Relaxed crystal structures

Ca3In2O6 (Pmc21), relaxed in r2SCANh:
{"group": "Pmc2_1", "cell": {"a": 3.211, "b": 10.894, "c": 16.56}, "sites": [["Ca", "2a", 0, 0.1092, 0.0011], ["Ca", "2a", 0, 0.1312, 0.3953], ["Ca", "2a", 0, 0.3714, 0.6929], ["Ca", "2b", 0.5, 0.1532, 0.188], ["Ca", "2b", 0.5, 0.3405, 0.9029], ["Ca", "2b", 0.5, 0.3867, 0.5], ["In", "2a", 0, 0.0972, 0.7734], ["In", "2a", 0, 0.3824, 0.0879], ["In", "2a", 0, 0.4, 0.3119], ["In", "2b", 0.5, 0.1262, 0.5937], ["O", "2a", 0, 0.0013, 0.1404], ["O", "2a", 0, 0.1993, 0.8789], ["O", "2a", 0, 0.2539, 0.559], ["O", "2a", 0, 0.2955, 0.2061], ["O", "2a", 0, 0.4681, 0.9658], ["O", "2b", 0.5, 0.0398, 0.4801], ["O", "2b", 0.5, 0.0326, 0.3016], ["O", "2b", 0.5, 0.2071, 0.7137], ["O", "2b", 0.5, 0.2503, 0.051], ["O", "2b", 0.5, 0.2958, 0.3726], ["O", "2b", 0.5, 0.4696, 0.792], ["O", "2b", 0.5, 0.49, 0.6197]]}

LuInO3 (P63cm), relaxed in r2SCANh:
{"group": "P6_3cm", "cell": {"a": 6.19, "c": 12.169}, "sites": [["Lu", "2a", 0, 0, 0], ["Lu", "4b", "1/3", "2/3", 0.0357], ["In", "6c", 0.3333, 0, 0.2699], ["O", "2a", 0, 0, 0.3058], ["O", "4b", "1/3", "2/3", 0.2381], ["O", "6c", 0.3031, 0, 0.0975], ["O", "6c", 0.3663, 0, 0.4399]]}

LuInO3 (Ibca), relaxed in r2SCANh:
{"group": "Ibca", "cell": {"a": 10.236, "b": 10.263, "c": 10.252}, "sites": [["In", "8b", 0.25, 0.25, 0.25], ["In", "8c", 0.4662, 0, 0.25], ["Lu", "8d", 0.25, 0.4677, 0], ["Lu", "8e", 0, 0.25, 0.4657], ["O", "16f", 0.3911, 0.1527, 0.3786], ["O", "16f", 0.3818, 0.393, 0.154], ["O", "16f", 0.1552, 0.3782, 0.389]]}

InB3O6 (C2), relaxed in r2SCANh:
{"group": "C2", "cell": {"a": 6.148, "b": 5.97, "c": 6.503, "beta": 93}, "sites": [["In", "2a", 0, 0, 0], ["B", "2b", 0, 0.9059, 0.5], ["B", "4c", 0.2182, 0.2066, 0.7058], ["O", "4c", 0.0514, 0.0483, 0.6832], ["O", "4c", 0.1853, 0.772, 0.462], ["O", "4c", 0.2474, 0.7652, 0.0913]]}

Ba2In2O5 (Ima2), relaxed in r2SCANh:
{"group": "Ima2", "cell": {"a": 16.664, "b": 6.119, "c": 5.969}, "sites": [["Ba", "8c", 0.1088, 0.0154, 0], ["In", "4a", 0, 0, 0.4952], ["In", "4b", 0.25, 0.5636, 0.027], ["O", "4b", 0.25, 0.6337, 0.3687], ["O", "8c", 0.0079, 0.746, 0.2486], ["O", "8c", 0.1372, 0.0529, 0.4749]]}

BiInO3 (Pna21), relaxed in r2SCANh:
{"group": "Pna2_1", "cell": {"a": 5.944, "b": 5.598, "c": 8.444}, "sites": [["Bi", "4a", 0.0634, 0.006, 0], ["In", "4a", 0.0034, 0.5032, 0.2201], ["O", "4a", 0.0447, 0.6104, 0.4606], ["O", "4a", 0.1691, 0.1642, 0.2221], ["O", "4a", 0.2029, 0.1964, 0.6424]]}
